Relaxed crystal structures

LaBiAl2O6 (Cmc21), relaxed in r2SCAN:
{"group": "Cmc2_1", "cell": {"a": 7.557, "b": 7.592, "c": 7.644}, "sites": [["Bi", "4a", 0, -0.0245, 0.29], ["La", "4a", 0, 0.4947, 0.2406], ["Al", "8b", 0.254, 0.2524, -0.0064], ["O", "4a", 0, 0.2445, 0.0013], ["O", "4a", 0, 0.7526, -0.0378], ["O", "8b", 0.2571, 0.0011, -0.0185], ["O", "8b", 0.2771, 0.255, 0.2382]]}

BiAlO3 (Pmc21), relaxed in r2SCAN:
{"group": "Pmc2_1", "cell": {"a": 3.615, "b": 3.657, "c": 9.01}, "sites": [["Bi", "2a", 0, 0.0491, 0], ["Al", "2b", 0.5, 0.482, 0.281], ["O", "2a", 0, 0.4883, 0.3383], ["O", "2b", 0.5, 0.0159, 0.8365], ["O", "2b", 0.5, 0.4689, 0.0844]]}

LaBiGa2O6 (Cmc21), relaxed in r2SCAN:
{"group": "Cmc2_1", "cell": {"a": 7.778, "b": 7.725, "c": 7.893}, "sites": [["Bi", "4a", 0, -0.0361, 0.3], ["La", "4a", 0, 0.481, 0.2639], ["Ga", "8b", 0.2545, 0.2523, 0.0177], ["O", "4a", 0, 0.2047, 0.0362], ["O", "4a", 0, 0.785, -0.0272], ["O", "8b", 0.2962, 0.0001, 0.008], ["O", "8b", 0.29, 0.259, 0.2633]]}

NaBiTi2O6 (I4mm), relaxed in r2SCAN:
{"group": "I4mm", "cell": {"a": 5.359, "c": 8.799}, "sites": [["Na", "2a", 0, 0, 0], ["Bi", "2a", 0, 0, 0.4811], ["Ti", "4b", 0, 0.5, 0.2766], ["O", "4b", 0, 0.5, 0.0798], ["O", "8c", 0.2434, 0.2434, 0.3324]]}

LaBiAl2O6 (Cmc21), relaxed in r2SCAN:
{"group": "Cmc2_1", "cell": {"a": 7.531, "b": 10.75, "c": 5.424}, "sites": [["Bi", "4a", 0, 0.1163, 0.065], ["La", "4a", 0, 0.3738, 0.5059], ["Al", "8b", 0.2537, 0.1262, 0.4989], ["O", "4a", 0, 0.126, 0.4778], ["O", "4a", 0, 0.3835, -0.0143], ["O", "8b", 0.2462, 0.0034, 0.2321], ["O", "8b", 0.2403, 0.2465, 0.2332]]}

LaBiGa2O6 (Cmc21), relaxed in r2SCAN:
{"group": "Cmc2_1", "cell": {"a": 7.52, "b": 11.673, "c": 5.798}, "sites": [["Bi", "4a", 0, 0.1683, 0.085], ["La", "4a", 0, 0.3527, 0.551], ["Ga", "8b", 0.2448, 0.0931, 0.52], ["O", "4a", 0, 0.1427, 0.4682], ["O", "4a", 0, 0.4203, -0.0478], ["O", "8b", 0.2226, 0.0438, 0.1865], ["O", "8b", 0.2186, 0.2865, 0.2337]]}

LaGaO3 (P4/mbm), relaxed in r2SCAN:
{"group": "P4/mbm", "cell": {"a": 5.464, "c": 3.935}, "sites": [["La", "2c", 0, 0.5, 0.5], ["Ga", "2a", 0, 0, 0], ["O", "2b", 0, 0, 0.5], ["O", "4g", 0.2061, 0.7061, 0]]}

BiAlO3 (Pmc21), relaxed in r2SCAN:
{"group": "Pmc2_1", "cell": {"a": 3.637, "b": 5.593, "c": 5.75}, "sites": [["Bi", "2a", 0, 0.1952, 0], ["Al", "2b", 0.5, 0.2953, 0.4372], ["O", "2a", 0, 0.2381, 0.3819], ["O", "2b", 0.5, 0.0223, 0.6247], ["O", "2b", 0.5, 0.4634, 0.1439]]}

BiGaO3 (Cmc21), relaxed in r2SCAN:
{"group": "Cmc2_1", "cell": {"a": 7.629, "b": 12.02, "c": 5.646}, "sites": [["Bi", "4a", 0, 0.1812, 0.085], ["Bi", "4a", 0, 0.367, 0.5363], ["Ga", "8b", 0.2391, 0.0816, 0.5153], ["O", "4a", 0, 0.14, 0.4718], ["O", "4a", 0, 0.4574, -0.0551], ["O", "8b", 0.2173, 0.055, 0.1742], ["O", "8b", 0.1929, 0.3099, 0.2342]]}

BiAlO3 (Cmc21), relaxed in r2SCAN:
{"group": "Cmc2_1", "cell": {"a": 7.45, "b": 11.72, "c": 5.55}, "sites": [["Bi", "4a", 0, 0.1756, 0.085], ["Bi", "4a", 0, 0.3652, 0.5391], ["Al", "8b", 0.2396, 0.0825, 0.5211], ["O", "4a", 0, 0.1337, 0.4847], ["O", "4a", 0, 0.4489, -0.0351], ["O", "8b", 0.2196, 0.0475, 0.1916], ["O", "8b", 0.2001, 0.3066, 0.2342]]}
